Relaxed surfaces of Hf6CN (P-31c)

Miller indices refer to the conventional cell with roughly a = 5.6 Å, c = 10.5 Å. A slab's termination, or an adsorbate's site, needn't be the most stable one. Unless it was free, the lattice is the bulk crystal's, which may come from another functional.

A (2-1-12) slab with Hf12N2 beyond the crystal's formula (C8Hf60N10), relaxed in r2SCAN:
78
Lattice="9.6989 0 0 0 11.8391 0 0 0 25.3565" pbc="T T F"
N 9.665 0.05 7.626
Hf 4.835 1.647 7.637
Hf 8.135 1.59 7.633
N 4.883 5.969 7.626
Hf 6.413 7.509 7.633
Hf 0.015 7.566 7.637
Hf 1.579 1.568 7.68
Hf 3.27 7.487 7.68
Hf 3.346 4.34 8.027
Hf 6.384 4.364 8.037
Hf 1.503 10.259 8.027
Hf 8.165 10.284 8.037
Hf 9.669 4.32 8.057
Hf 4.88 10.239 8.057
C 3.228 2.306 8.963
C 1.621 8.226 8.963
Hf 3.287 0.249 9.939
Hf 1.562 6.169 9.939
Hf 6.472 0.239 10.013
Hf 9.619 0.262 10.005
Hf 4.929 6.181 10.005
Hf 8.077 6.158 10.013
N 9.691 4.571 10.208
N 4.858 10.491 10.208
Hf 1.637 3.038 10.375
Hf 4.807 2.994 10.448
Hf 8.142 2.98 10.424
Hf 0.043 8.914 10.448
Hf 6.406 8.9 10.424
Hf 3.213 8.957 10.375
C 8.07 0.968 11.471
C 6.479 6.888 11.471
Hf 0.071 4.867 12.411
Hf 4.778 10.787 12.411
Hf 3.238 4.827 12.525
Hf 6.419 4.848 12.454
Hf 1.612 10.746 12.525
Hf 8.129 10.768 12.454
N 4.849 3.271 12.678
N 0 9.191 12.678
Hf 6.461 1.715 12.832
Hf 8.087 7.635 12.832
Hf 3.28 1.694 12.903
Hf 9.628 1.675 12.946
Hf 1.57 7.613 12.903
Hf 4.921 7.594 12.946
C 1.629 5.574 13.886
C 3.22 11.493 13.886
Hf 4.892 3.548 14.909
Hf 1.556 3.562 14.933
Hf 3.293 9.482 14.933
Hf 9.656 9.467 14.909
Hf 8.062 3.504 14.982
Hf 6.486 9.424 14.982
N 0.008 1.971 15.149
N 4.841 7.891 15.149
Hf 1.622 0.384 15.343
Hf 3.227 6.303 15.343
Hf 4.77 0.361 15.352
Hf 8.136 0.373 15.418
Hf 0.08 6.28 15.352
Hf 6.412 6.293 15.418
C 6.47 4.236 16.394
C 8.078 10.155 16.394
Hf 0.03 2.222 17.299
Hf 3.315 2.178 17.319
Hf 6.353 2.202 17.33
Hf 1.534 8.098 17.319
Hf 4.819 8.142 17.299
Hf 8.195 8.122 17.33
N 4.815 0.573 17.73
Hf 4.864 4.896 17.719
Hf 1.564 4.952 17.723
Hf 8.12 4.974 17.676
N 0.034 6.492 17.73
Hf 9.684 10.815 17.719
Hf 3.286 10.872 17.723
Hf 6.429 10.894 17.676

A (2-1-12) slab with Hf24N4 beyond the crystal's formula (C6Hf60N10), relaxed in r2SCAN:
76
Lattice="9.6989 0 0 0 11.8391 0 0 0 25.3565" pbc="T T F"
N 9.696 0.019 7.644
Hf 8.161 1.587 7.635
N 4.88 5.974 7.645
Hf 1.6 1.557 7.684
Hf 4.845 1.632 7.654
Hf 3.322 7.538 7.692
Hf 6.44 7.503 7.651
Hf 0.018 7.61 7.668
Hf 3.365 4.335 8.019
Hf 4.801 10.205 8.046
Hf 8.205 10.251 8.048
Hf 9.67 4.314 8.052
Hf 6.395 4.359 8.052
Hf 1.52 10.275 8.068
C 3.238 2.311 8.97
Hf 1.588 6.193 9.944
Hf 6.489 0.216 9.999
Hf 3.307 0.261 9.965
Hf 9.633 0.266 10.021
Hf 4.923 6.196 10.011
Hf 8.098 6.19 10.023
N 0.006 4.596 10.192
N 4.855 10.49 10.202
Hf 1.642 3.048 10.368
Hf 4.814 2.996 10.448
Hf 8.145 2.989 10.424
Hf 3.231 8.938 10.399
Hf 6.402 8.894 10.442
Hf 0.003 8.902 10.456
C 8.07 0.968 11.467
C 6.477 6.877 11.482
Hf 0.078 4.86 12.404
Hf 4.783 10.779 12.412
Hf 3.24 4.832 12.534
Hf 6.431 4.84 12.453
Hf 1.618 10.736 12.51
Hf 8.139 10.771 12.469
N 4.849 3.271 12.678
N 0 9.191 12.678
Hf 6.458 1.71 12.823
Hf 8.081 7.645 12.846
Hf 3.268 1.702 12.904
Hf 1.56 7.61 12.888
Hf 4.916 7.602 12.945
Hf 9.621 1.682 12.953
C 1.629 5.574 13.889
C 3.222 11.504 13.875
Hf 4.885 3.546 14.908
Hf 1.553 3.553 14.933
Hf 3.297 9.487 14.914
Hf 9.696 9.479 14.9
Hf 8.056 3.494 14.989
Hf 6.468 9.444 14.957
N 9.693 1.946 15.164
N 4.844 7.891 15.154
Hf 4.776 0.346 15.346
Hf 1.601 0.352 15.334
Hf 0.066 6.276 15.336
Hf 8.111 0.349 15.413
Hf 3.21 6.326 15.358
Hf 6.392 6.281 15.391
C 6.461 4.231 16.387
Hf 0.029 2.229 17.304
Hf 3.304 2.183 17.305
Hf 6.334 2.207 17.337
Hf 1.494 8.13 17.309
Hf 8.179 8.106 17.289
Hf 4.898 8.176 17.31
N 4.819 0.568 17.712
Hf 4.853 4.911 17.702
Hf 1.538 4.956 17.721
Hf 8.099 4.985 17.672
N 0.003 6.523 17.713
Hf 6.377 10.843 17.665
Hf 9.681 10.771 17.688
Hf 3.258 10.878 17.705

A (2-1-12) slab with Hf12 beyond the crystal's formula (C8Hf60N8), relaxed in r2SCAN:
76
Lattice="9.6989 0 0 0 11.8391 0 0 0 25.3565" pbc="T T F"
Hf 8.074 1.678 7.623
N 4.898 5.955 7.633
Hf 6.437 7.492 7.649
Hf 0.045 7.576 7.612
Hf 4.83 1.645 7.654
Hf 1.611 1.68 7.653
Hf 3.28 7.475 7.692
Hf 3.355 4.341 8.035
Hf 6.392 4.346 8.043
Hf 1.588 10.211 8.04
Hf 9.658 4.329 8.051
Hf 4.884 10.215 8.082
Hf 8.097 10.202 8.077
C 3.216 2.305 8.989
C 1.63 8.212 8.985
Hf 3.281 0.241 9.937
Hf 9.618 0.273 9.95
Hf 6.475 0.247 9.995
Hf 1.576 6.173 9.958
Hf 4.945 6.181 10.008
Hf 8.089 6.178 10.029
N 9.689 4.586 10.208
N 4.857 10.489 10.226
Hf 8.138 2.991 10.434
Hf 1.628 3.051 10.385
Hf 0.05 8.912 10.449
Hf 3.219 8.949 10.391
Hf 6.412 8.907 10.439
Hf 4.799 2.989 10.456
C 8.066 0.969 11.449
C 6.483 6.889 11.481
Hf 0.074 4.874 12.426
Hf 4.782 10.797 12.413
Hf 8.139 10.774 12.428
Hf 3.238 4.831 12.529
Hf 6.424 4.847 12.452
Hf 1.608 10.75 12.514
N 4.849 3.271 12.678
N 0 9.191 12.678
Hf 6.461 1.711 12.828
Hf 8.091 7.631 12.842
Hf 3.275 1.695 12.905
Hf 9.625 1.668 12.93
Hf 1.56 7.607 12.928
Hf 4.917 7.584 12.944
C 1.633 5.573 13.907
C 3.216 11.492 13.876
Hf 1.561 3.551 14.922
Hf 4.9 3.553 14.9
Hf 3.287 9.474 14.917
Hf 9.649 9.469 14.907
Hf 8.071 3.492 14.972
Hf 6.48 9.432 14.966
N 0.01 1.956 15.148
N 4.842 7.892 15.13
Hf 1.61 0.364 15.328
Hf 4.754 0.361 15.348
Hf 8.123 0.369 15.399
Hf 0.081 6.269 15.407
Hf 3.223 6.295 15.361
Hf 6.418 6.301 15.419
C 6.483 4.237 16.368
C 8.069 10.169 16.371
Hf 0.041 2.214 17.305
Hf 3.307 2.196 17.314
Hf 6.344 2.201 17.322
Hf 1.602 8.179 17.28
Hf 4.814 8.166 17.274
Hf 8.111 8.17 17.317
N 4.801 0.587 17.723
Hf 1.625 4.864 17.734
Hf 4.868 4.897 17.702
Hf 8.088 4.862 17.703
Hf 9.654 10.805 17.744
Hf 3.262 10.889 17.708
Hf 6.418 10.906 17.665

A (2-1-12) slab with Hf36N6 beyond the crystal's formula (C4Hf60N10), relaxed in r2SCAN:
74
Lattice="9.6989 0 0 0 11.8391 0 0 0 25.3565" pbc="T T F"
N 0.008 0.029 7.661
Hf 1.553 1.605 7.693
Hf 8.133 1.581 7.654
Hf 4.847 1.681 7.682
N 4.841 5.949 7.661
Hf 3.296 7.524 7.693
Hf 6.415 7.501 7.654
Hf 0.002 7.601 7.682
Hf 0.02 4.274 8.046
Hf 4.829 10.193 8.046
Hf 3.348 4.345 8.055
Hf 6.355 4.332 8.075
Hf 1.502 10.265 8.055
Hf 8.193 10.252 8.075
Hf 3.284 0.29 9.965
Hf 6.467 0.25 10.014
Hf 9.645 0.284 10.027
Hf 1.565 6.21 9.965
Hf 4.903 6.203 10.027
Hf 8.081 6.17 10.014
N 0.011 4.593 10.186
N 4.839 10.512 10.186
Hf 1.628 3.027 10.386
Hf 8.145 2.988 10.443
Hf 3.222 8.947 10.386
Hf 6.404 8.907 10.443
Hf 4.845 2.983 10.456
Hf 0.005 8.902 10.456
C 8.077 0.96 11.478
C 6.472 6.88 11.478
Hf 0.074 4.852 12.4
Hf 4.776 10.771 12.4
Hf 3.235 4.821 12.521
Hf 6.425 4.846 12.469
Hf 1.615 10.74 12.521
Hf 8.123 10.766 12.469
N 4.849 3.271 12.678
N 0 9.191 12.678
Hf 6.464 1.721 12.835
Hf 8.084 7.641 12.835
Hf 3.274 1.696 12.887
Hf 1.576 7.615 12.887
Hf 9.625 1.69 12.956
Hf 4.923 7.61 12.956
C 1.622 5.582 13.879
C 3.227 11.502 13.879
Hf 1.554 3.554 14.913
Hf 4.854 3.559 14.901
Hf 3.295 9.474 14.913
Hf 9.694 9.479 14.901
Hf 8.071 3.515 14.971
Hf 6.477 9.435 14.971
N 9.688 1.949 15.17
N 4.86 7.869 15.17
Hf 4.795 0.339 15.329
Hf 1.618 0.372 15.342
Hf 0.054 6.258 15.329
Hf 3.232 6.292 15.342
Hf 8.133 0.332 15.392
Hf 6.415 6.252 15.392
Hf 3.344 2.21 17.282
Hf 6.351 2.197 17.302
Hf 9.679 2.269 17.31
Hf 1.506 8.129 17.282
Hf 8.197 8.116 17.302
Hf 4.869 8.188 17.31
N 4.858 0.593 17.695
Hf 4.852 4.861 17.674
Hf 8.146 4.937 17.663
Hf 1.566 4.961 17.703
N 9.691 6.513 17.695
Hf 9.697 10.78 17.674
Hf 3.284 10.88 17.703
Hf 6.402 10.857 17.663

A (2-1-12) slab with Hf24N2 beyond the crystal's formula (C6Hf60N8), relaxed in r2SCAN:
74
Lattice="9.6989 0 0 0 11.8391 0 0 0 25.3565" pbc="T T F"
Hf 8.095 1.678 7.637
Hf 0.024 7.601 7.645
Hf 1.632 1.645 7.663
Hf 4.846 1.642 7.668
N 4.879 5.963 7.656
Hf 3.321 7.521 7.705
Hf 6.447 7.493 7.657
Hf 3.36 4.339 8.029
Hf 6.398 4.348 8.059
Hf 9.659 4.321 8.051
Hf 1.564 10.192 8.13
Hf 4.82 10.185 8.074
Hf 8.166 10.165 8.105
C 3.223 2.306 8.991
Hf 6.494 0.226 9.987
Hf 3.303 0.255 9.962
Hf 9.643 0.276 9.975
Hf 1.588 6.202 9.959
Hf 4.932 6.196 10.018
Hf 8.107 6.203 10.031
N 0.002 4.607 10.2
N 4.857 10.489 10.216
Hf 8.14 2.998 10.436
Hf 1.633 3.062 10.379
Hf 3.236 8.933 10.417
Hf 4.804 2.992 10.457
Hf 0.022 8.897 10.454
Hf 6.408 8.905 10.45
C 8.065 0.969 11.452
C 6.487 6.884 11.486
Hf 0.078 4.868 12.418
Hf 4.783 10.789 12.412
Hf 8.147 10.778 12.444
Hf 3.241 4.835 12.533
Hf 6.432 4.843 12.45
Hf 1.616 10.739 12.498
N 4.849 3.271 12.678
N 0 9.191 12.678
Hf 6.458 1.707 12.823
Hf 3.267 1.699 12.906
Hf 9.62 1.674 12.938
Hf 1.552 7.603 12.913
Hf 4.916 7.592 12.945
Hf 8.083 7.642 12.859
C 1.634 5.573 13.905
C 3.212 11.497 13.871
Hf 1.559 3.544 14.92
Hf 4.895 3.55 14.9
Hf 6.462 9.448 14.939
Hf 3.29 9.476 14.906
Hf 9.677 9.485 14.903
Hf 8.066 3.48 14.977
N 4.842 7.892 15.141
N 9.697 1.935 15.156
Hf 1.592 0.34 15.326
Hf 4.767 0.346 15.339
Hf 8.111 0.341 15.397
Hf 0.056 6.266 15.381
Hf 3.205 6.316 15.37
Hf 6.396 6.287 15.395
C 6.476 4.236 16.366
Hf 8.134 8.189 17.227
Hf 0.04 2.221 17.306
Hf 3.301 2.194 17.297
Hf 6.339 2.203 17.328
Hf 1.533 8.216 17.251
Hf 4.879 8.196 17.282
N 4.82 0.579 17.701
Hf 1.603 4.864 17.72
Hf 4.853 4.9 17.688
Hf 8.067 4.897 17.694
Hf 9.675 10.78 17.712
Hf 3.251 10.888 17.699
Hf 6.378 10.86 17.652

A (2-1-12) slab with C2Hf24 beyond the crystal's formula (C8Hf60N6), relaxed in r2SCAN:
74
Lattice="9.6989 0 0 0 11.8391 0 0 0 25.3565" pbc="T T F"
Hf 8.071 1.683 7.637
N 4.875 5.944 7.638
Hf 0.019 7.576 7.64
Hf 4.807 1.614 7.659
Hf 1.603 1.68 7.663
Hf 3.249 7.451 7.69
Hf 6.412 7.49 7.659
Hf 3.345 4.325 8.035
Hf 1.608 10.222 8.04
Hf 6.377 4.336 8.051
Hf 9.656 4.337 8.055
Hf 4.88 10.199 8.132
Hf 8.039 10.22 8.086
C 3.218 2.293 9.003
C 1.614 8.218 8.972
Hf 3.219 0.233 9.947
Hf 9.62 0.269 9.938
Hf 6.512 0.278 9.955
Hf 1.556 6.187 9.972
Hf 4.926 6.176 10.015
Hf 8.07 6.176 10.034
N 9.686 4.592 10.216
Hf 8.147 2.992 10.446
Hf 1.625 3.059 10.393
Hf 3.215 8.922 10.401
Hf 6.451 8.92 10.432
Hf 4.799 2.998 10.457
Hf 0.047 8.914 10.456
C 8.073 0.964 11.453
C 6.459 6.896 11.49
Hf 0.063 4.88 12.436
Hf 4.796 10.741 12.434
Hf 8.123 10.762 12.417
Hf 3.237 4.836 12.536
Hf 6.417 4.849 12.452
Hf 1.618 10.742 12.519
N 4.849 3.271 12.678
N 0 9.191 12.678
Hf 6.462 1.706 12.82
Hf 8.081 7.639 12.838
Hf 3.282 1.693 12.904
Hf 9.636 1.662 12.92
Hf 1.575 7.619 12.939
Hf 4.903 7.64 12.923
C 1.626 5.578 13.903
C 3.24 11.486 13.866
Hf 4.9 3.544 14.899
Hf 1.552 3.55 14.91
Hf 3.247 9.461 14.925
Hf 9.652 9.468 14.9
Hf 8.074 3.483 14.963
Hf 6.484 9.459 14.955
N 0.013 1.95 15.141
Hf 1.629 0.366 15.322
Hf 4.773 0.366 15.342
Hf 8.143 0.355 15.385
Hf 0.079 6.273 15.418
Hf 3.187 6.264 15.402
Hf 6.48 6.309 15.41
C 6.481 4.249 16.353
C 8.085 10.163 16.384
Hf 4.819 8.182 17.225
Hf 0.043 2.205 17.301
Hf 3.322 2.206 17.306
Hf 6.353 2.217 17.321
Hf 1.66 8.161 17.27
Hf 8.091 8.159 17.317
N 4.824 0.598 17.718
Hf 1.628 4.859 17.719
Hf 4.892 4.928 17.698
Hf 8.095 4.863 17.694
Hf 9.679 10.805 17.717
Hf 3.287 10.891 17.697
Hf 6.45 10.93 17.667

A (2-1-12) slab with C2Hf24 beyond the crystal's formula (C8Hf60N6), relaxed in r2SCAN:
74
Lattice="9.6989 0 0 0 11.8391 0 0 0 25.3565" pbc="T T F"
Hf 4.801 1.652 7.638
Hf 8.049 1.666 7.629
Hf 0.049 7.571 7.638
Hf 6.5 7.585 7.629
Hf 1.601 1.662 7.664
Hf 3.248 7.582 7.664
Hf 3.26 4.296 8.051
Hf 6.464 4.273 8.083
Hf 9.659 4.306 8.078
Hf 1.59 10.215 8.051
Hf 4.889 10.225 8.078
Hf 8.084 10.192 8.083
C 3.209 2.292 9.008
C 1.64 8.212 9.008
Hf 3.268 0.247 9.958
Hf 6.461 0.264 10.01
Hf 9.604 0.278 9.953
Hf 1.581 6.167 9.958
Hf 4.944 6.197 9.953
Hf 8.087 6.183 10.01
N 9.691 4.584 10.231
N 4.857 10.503 10.231
Hf 1.623 3.043 10.402
Hf 8.133 2.997 10.449
Hf 6.415 8.917 10.449
Hf 3.226 8.963 10.402
Hf 4.793 2.991 10.459
Hf 0.057 8.91 10.459
C 8.059 0.971 11.456
C 6.489 6.89 11.456
Hf 0.071 4.884 12.429
Hf 6.414 4.854 12.426
Hf 4.779 10.804 12.429
Hf 8.134 10.774 12.426
Hf 3.241 4.835 12.519
Hf 1.609 10.755 12.519
N 4.849 3.271 12.678
N 0 9.191 12.678
Hf 6.458 1.707 12.838
Hf 8.09 7.626 12.838
Hf 3.285 1.688 12.93
Hf 9.628 1.658 12.928
Hf 1.565 7.608 12.93
Hf 4.92 7.577 12.928
C 1.64 5.571 13.901
C 3.21 11.491 13.901
Hf 1.565 3.545 14.908
Hf 4.906 3.551 14.897
Hf 3.284 9.464 14.908
Hf 9.642 9.471 14.897
Hf 8.076 3.499 14.954
Hf 6.473 9.418 14.954
N 0.008 1.959 15.126
N 4.842 7.878 15.126
Hf 1.612 0.359 15.347
Hf 3.237 6.279 15.347
Hf 4.755 0.345 15.404
Hf 8.117 0.375 15.398
Hf 0.094 6.265 15.404
Hf 6.431 6.295 15.398
C 6.49 4.25 16.349
C 8.058 10.169 16.349
Hf 0.04 2.237 17.279
Hf 6.439 2.246 17.305
Hf 3.235 2.27 17.274
Hf 1.614 8.189 17.274
Hf 4.81 8.156 17.279
Hf 8.109 8.166 17.305
Hf 1.65 4.876 17.728
Hf 4.898 4.89 17.718
Hf 8.097 4.88 17.692
Hf 3.199 10.796 17.728
Hf 6.451 10.799 17.692
Hf 9.65 10.81 17.718

A (2-1-12) slab with Hf24 beyond the crystal's formula (C6Hf60N6), relaxed in r2SCAN:
72
Lattice="9.6989 0 0 0 11.8391 0 0 0 25.3565" pbc="T T F"
Hf 1.629 1.64 7.674
Hf 4.824 1.606 7.674
Hf 8.097 1.676 7.653
N 4.874 5.952 7.661
Hf 3.301 7.507 7.7
Hf 6.455 7.469 7.667
Hf 0.023 7.604 7.67
Hf 3.358 4.324 8.028
Hf 6.39 4.33 8.065
Hf 9.658 4.328 8.054
Hf 1.608 10.195 8.132
Hf 4.831 10.16 8.131
Hf 8.12 10.181 8.107
C 3.227 2.294 9.005
Hf 6.533 0.258 9.942
Hf 3.242 0.245 9.972
Hf 9.651 0.278 9.972
Hf 1.585 6.207 9.973
Hf 4.925 6.188 10.018
Hf 8.1 6.203 10.043
N 0.004 4.616 10.204
Hf 1.631 3.068 10.387
Hf 3.221 8.921 10.42
Hf 6.449 8.909 10.434
Hf 4.803 2.999 10.459
Hf 8.149 3.003 10.45
Hf 0.025 8.906 10.462
C 8.068 0.966 11.453
C 6.461 6.891 11.496
Hf 6.43 4.843 12.448
Hf 0.075 4.875 12.426
Hf 4.801 10.735 12.43
Hf 8.131 10.769 12.426
Hf 3.242 4.841 12.54
Hf 1.625 10.729 12.501
N 4.849 3.271 12.678
N 0 9.191 12.678
Hf 6.457 1.701 12.817
Hf 3.269 1.699 12.909
Hf 9.624 1.667 12.93
Hf 1.568 7.612 12.93
Hf 4.898 7.646 12.927
Hf 8.074 7.652 12.855
C 1.631 5.576 13.903
C 3.238 11.49 13.86
Hf 1.55 3.539 14.906
Hf 4.896 3.543 14.897
Hf 3.25 9.472 14.922
Hf 6.478 9.46 14.937
Hf 9.674 9.475 14.894
Hf 8.068 3.474 14.969
N 9.695 1.926 15.153
Hf 1.599 0.339 15.314
Hf 4.774 0.354 15.339
Hf 8.114 0.335 15.384
Hf 0.048 6.264 15.384
Hf 3.166 6.284 15.415
Hf 6.457 6.298 15.385
C 6.472 4.248 16.351
Hf 1.579 8.2 17.25
Hf 4.868 8.221 17.226
Hf 8.091 8.186 17.224
Hf 0.04 2.214 17.303
Hf 3.309 2.212 17.292
Hf 6.341 2.219 17.328
N 4.825 0.59 17.696
Hf 1.602 4.866 17.704
Hf 4.875 4.936 17.682
Hf 8.07 4.902 17.682
Hf 9.676 10.778 17.686
Hf 3.244 10.912 17.689
Hf 6.398 10.874 17.656

A (2-1-12) slab with Hf24 beyond the crystal's formula (C6Hf60N6), relaxed in r2SCAN:
72
Lattice="9.6989 0 0 0 11.8391 0 0 0 25.3565" pbc="T T F"
Hf 8.077 1.661 7.645
Hf 6.494 7.58 7.645
Hf 1.629 1.624 7.676
Hf 4.819 1.645 7.651
Hf 0.022 7.606 7.666
Hf 3.26 7.616 7.706
Hf 3.272 4.278 8.028
Hf 6.478 4.27 8.103
Hf 9.663 4.294 8.068
Hf 1.583 10.195 8.125
Hf 4.82 10.208 8.075
Hf 8.144 10.161 8.107
C 3.222 2.293 9.015
Hf 6.483 0.244 10.006
Hf 3.294 0.263 9.987
Hf 9.638 0.279 9.982
Hf 1.609 6.194 9.952
Hf 4.924 6.225 9.957
Hf 8.111 6.205 10.02
N 0.012 4.609 10.216
N 4.857 10.504 10.228
Hf 8.14 3.006 10.449
Hf 1.632 3.057 10.393
Hf 3.241 8.939 10.435
Hf 4.801 2.999 10.459
Hf 0.034 8.892 10.464
Hf 6.407 8.915 10.457
C 8.063 0.973 11.458
C 6.489 6.884 11.46
Hf 6.425 4.849 12.425
Hf 0.073 4.878 12.42
Hf 4.786 10.796 12.431
Hf 8.145 10.78 12.446
Hf 3.244 4.838 12.528
Hf 1.618 10.741 12.505
N 4.849 3.271 12.678
N 0 9.191 12.678
Hf 6.455 1.704 12.828
Hf 3.274 1.693 12.932
Hf 9.626 1.664 12.936
Hf 1.554 7.601 12.91
Hf 4.913 7.585 12.926
Hf 8.08 7.64 12.852
C 1.635 5.569 13.898
C 3.21 11.497 13.897
Hf 1.558 3.536 14.907
Hf 4.898 3.543 14.897
Hf 6.458 9.442 14.921
Hf 3.291 9.467 14.9
Hf 9.665 9.489 14.893
Hf 8.067 3.485 14.963
N 9.686 1.933 15.141
N 4.842 7.877 15.129
Hf 1.587 0.337 15.337
Hf 4.775 0.317 15.4
Hf 8.09 0.348 15.405
Hf 0.061 6.263 15.374
Hf 3.216 6.298 15.351
Hf 6.405 6.28 15.37
C 6.477 4.249 16.341
Hf 1.555 8.22 17.25
Hf 8.116 8.186 17.232
Hf 0.036 2.248 17.288
Hf 3.221 2.272 17.254
Hf 6.426 2.264 17.328
Hf 4.879 8.173 17.282
Hf 1.622 4.881 17.711
Hf 4.88 4.897 17.706
Hf 8.069 4.918 17.681
Hf 3.205 10.801 17.712
Hf 6.439 10.765 17.65
Hf 9.677 10.775 17.69

A (2-1-12) slab with Hf36N4 beyond the crystal's formula (C4Hf60N8), relaxed in r2SCAN:
72
Lattice="9.6989 0 0 0 11.8391 0 0 0 25.3565" pbc="T T F"
Hf 8.069 1.676 7.648
Hf 1.592 1.684 7.713
Hf 4.849 1.692 7.695
N 4.838 5.935 7.678
Hf 3.291 7.504 7.708
Hf 6.42 7.494 7.667
Hf 9.696 7.585 7.66
Hf 0.022 4.292 8.048
Hf 3.331 4.346 8.064
Hf 6.362 4.339 8.072
Hf 1.543 10.159 8.093
Hf 4.838 10.175 8.067
Hf 8.144 10.166 8.125
Hf 3.258 0.284 9.948
Hf 6.463 0.254 10.015
Hf 9.66 0.306 9.974
Hf 1.565 6.22 9.985
Hf 4.91 6.205 10.037
Hf 8.087 6.18 10.028
N 0.009 4.603 10.2
N 4.829 10.514 10.199
Hf 1.621 3.029 10.408
Hf 8.143 2.992 10.448
Hf 3.221 8.944 10.401
Hf 4.839 2.972 10.468
Hf 0.016 8.901 10.451
Hf 6.405 8.919 10.454
C 8.075 0.958 11.461
C 6.477 6.887 11.484
Hf 0.068 4.858 12.417
Hf 4.778 10.784 12.398
Hf 8.126 10.771 12.447
Hf 3.231 4.821 12.52
Hf 6.423 4.851 12.472
Hf 1.611 10.743 12.514
N 4.849 3.271 12.678
N 0 9.191 12.678
Hf 6.468 1.721 12.836
Hf 8.088 7.638 12.843
Hf 3.276 1.691 12.884
Hf 9.63 1.684 12.939
Hf 1.573 7.61 12.91
Hf 4.921 7.598 12.958
C 1.624 5.584 13.895
C 3.222 11.494 13.873
Hf 8.078 3.513 14.948
Hf 1.556 3.55 14.908
Hf 4.86 3.57 14.889
Hf 3.294 9.462 14.902
Hf 9.683 9.48 14.905
Hf 6.478 9.437 14.956
N 9.69 1.939 15.157
N 4.87 7.867 15.157
Hf 4.789 0.338 15.319
Hf 1.611 0.362 15.328
Hf 3.235 6.288 15.342
Hf 8.133 0.322 15.372
Hf 0.039 6.236 15.382
Hf 6.441 6.258 15.408
Hf 1.555 8.215 17.231
Hf 3.337 2.203 17.284
Hf 6.367 2.196 17.292
Hf 9.677 2.25 17.308
Hf 4.861 8.206 17.289
Hf 8.156 8.222 17.263
Hf 8.106 4.859 17.644
Hf 6.408 10.877 17.648
N 4.861 0.607 17.678
Hf 1.63 4.866 17.708
Hf 4.85 4.85 17.662
Hf 0.003 10.796 17.697
Hf 3.279 10.887 17.689
